Relaxed structures: P63/mmc InSe(0001) on R-3m RbHoS2(0001)

2 cells of InSe(0001) on 2 of RbHoS2(0001), with [11-20] along [11-20]; the film is strained by −0.1% and −0.1% in the plane and +0.2% along its normal. The learned potential PET-MAD placed the film on the substrate, for up to three pairs of terminations. DFT then relaxed up to 6 Å on each side of the interface, with the rest of the substrate held and the rest of the film rigid, and the same atoms of each slab alone.

The interface (6 Ho, 12 In, 6 Rb, 12 S and 12 Se atoms), relaxed in r2SCAN+rVV10:
48
Lattice="-2.0112 3.4836 0 -6.0337 -3.4836 0 0 0 60.48" pbc="T T F"
Rb -4.047 -0.014 6.503
S -6.033 -1.158 8.582
S -2.02 -1.164 8.559
Ho -2.001 1.166 10.028
Ho -4.045 -2.333 10.066
S -4.012 0.009 11.542
S -0.016 -0.006 11.541
Rb -6.034 -1.161 13.855
Rb -2.011 -1.161 13.855
S -4.022 -2.322 16.193
S -2.011 1.161 16.193
Ho -4.022 0 17.657
Ho 0 0 17.657
S -6.034 -1.161 19.122
S -2.011 -1.161 19.122
Rb -4.022 -2.322 21.46
Rb -2.011 1.161 21.46
S -6.028 -3.479 23.784
S -4.037 -0.007 23.784
Ho -2.001 -1.154 25.246
Ho -6.057 -1.173 25.278
S -4.024 -2.321 26.711
S -2.021 1.157 26.7
Rb -4.023 0.003 28.791
Se -3.963 -2.273 31.716
Se -1.96 1.209 31.676
In -5.998 -1.125 32.983
In -1.938 -1.101 32.984
In -5.99 -1.112 35.766
In -1.961 -1.109 35.765
Se -3.975 -2.271 37.025
Se -1.964 1.212 37.025
Se -5.986 -1.111 40.161
Se -1.963 -1.111 40.161
In -3.974 -2.273 41.432
In -1.963 1.211 41.432
In -3.974 -2.262 44.225
In -1.963 1.222 44.225
Se -5.985 -1.102 45.493
Se -1.962 -1.102 45.493
Se -3.977 -2.268 48.631
Se -1.965 1.216 48.631
In -5.988 -1.106 49.901
In -1.966 -1.106 49.901
In -5.978 -1.112 52.698
In -1.955 -1.112 52.698
Se -3.967 -2.274 53.968
Se -1.955 1.209 53.968

The strained slab of P63/mmc InSe(0001) alone (12 In and 12 Se atoms), relaxed in r2SCAN+rVV10:
24
Lattice="-2.0112 3.4836 0 -6.0337 -3.4836 0 0 0 35.84" pbc="T T F"
Se -3.974 -2.27 6.781
Se -1.962 1.214 6.781
In -5.985 -1.109 8.053
In -1.962 -1.109 8.053
In -5.995 -1.103 10.848
In -1.973 -1.103 10.848
Se -3.984 -2.265 12.116
Se -1.973 1.219 12.116
Se -5.995 -1.105 15.252
Se -1.972 -1.105 15.252
In -3.983 -2.266 16.523
In -1.972 1.218 16.523
In -3.983 -2.255 19.316
In -1.972 1.228 19.316
Se -5.994 -1.095 20.584
Se -1.972 -1.095 20.584
Se -3.986 -2.261 23.722
Se -1.974 1.222 23.722
In -5.997 -1.099 24.992
In -1.975 -1.099 24.992
In -5.987 -1.105 27.788
In -1.964 -1.105 27.788
Se -3.976 -2.268 29.059
Se -1.964 1.216 29.059
